Relaxed point defects in Sm2PbZrO7 (Imma)

Each is one defect in a periodic cell, named by the atoms that it adds and removes. Nearby atoms may have rearranged, and its site needn't be the most stable one. Unless it was free, the lattice is the bulk crystal's, which may come from another functional.

One O vacancy (O55Pb8Sm16Zr8), relaxed in r2SCAN:
87
Lattice="-7.6121 -7.5308 0 7.6121 -7.5308 0 0 -15.0617 10.7116" pbc="T T T"
Sm -3.805 -11.305 0.03
Sm 3.805 -11.305 0.03
Pb 0 -7.597 0.021
Sm -3.807 -7.522 0.03
Sm 3.807 -7.522 0.03
Pb 0 -3.699 0.021
Pb 0 -14.788 0.118
Pb 0 -11.57 0.118
O 0 -9.548 0.987
O 0 -1.748 0.987
O -3.806 -9.414 1.333
O 3.806 -9.414 1.333
O -1.846 -14.845 1.389
O 1.846 -14.845 1.389
O -1.846 -11.512 1.389
O 1.846 -11.512 1.389
O -1.63 -7.299 1.384
O 1.63 -7.299 1.384
O -1.63 -3.998 1.384
O 1.63 -3.998 1.384
O -3.871 -13.179 1.773
O 3.871 -13.179 1.773
Sm -1.893 -16.884 2.647
Sm 1.893 -16.884 2.647
Sm -1.893 -9.473 2.647
Sm 1.893 -9.473 2.647
Zr -1.98 -13.179 2.698
Zr 1.98 -13.179 2.698
Zr -1.883 -5.648 2.667
Zr 1.883 -5.648 2.667
O 0 -13.179 2.94
O 0 -5.648 3.58
O 0 -16.943 4.047
O -5.474 -14.746 4.03
O 5.474 -14.746 4.03
O -5.474 -11.612 4.03
O 5.474 -11.612 4.03
O 0 -9.415 4.047
O -2.09 -14.724 4.112
O 2.09 -14.724 4.112
O -2.09 -11.634 4.112
O 2.09 -11.634 4.112
O -3.806 -16.944 4.257
O 3.806 -16.944 4.257
Sm 0 -18.855 5.318
Sm 0 -7.503 5.318
Pb -3.772 -18.801 5.356
Pb 3.772 -18.801 5.356
Pb -3.84 -15.088 5.356
Pb 3.84 -15.088 5.356
Sm 0 -15.17 5.511
Sm 0 -11.188 5.511
O -3.885 -13.179 6.412
O 3.885 -13.179 6.412
O 0 -20.71 6.687
O -5.401 -18.531 6.725
O -2.128 -18.463 6.715
O 2.128 -18.463 6.715
O 5.401 -18.531 6.725
O -5.484 -15.426 6.715
O -2.211 -15.357 6.725
O 2.211 -15.357 6.725
O 5.484 -15.426 6.715
O 0 -13.179 6.756
O 0 -24.585 7.227
O 0 -16.834 7.227
Sm -2.078 -13.179 7.908
Sm 2.078 -13.179 7.908
Zr -1.901 -24.527 8.109
Zr 1.901 -24.527 8.109
Sm -1.854 -20.71 8.082
Sm 1.854 -20.71 8.082
Zr -1.901 -16.892 8.109
Zr 1.901 -16.892 8.109
O -3.806 -16.944 8.984
O 3.806 -16.944 8.984
O -1.63 -26.251 9.328
O 1.63 -26.251 9.328
O -1.63 -15.168 9.328
O 1.63 -15.168 9.328
O -1.638 -22.889 9.368
O 1.638 -22.889 9.368
O -3.747 -20.71 9.376
O 3.747 -20.71 9.376
O -1.638 -18.531 9.368
O 1.638 -18.531 9.368
O 0 -20.71 9.731
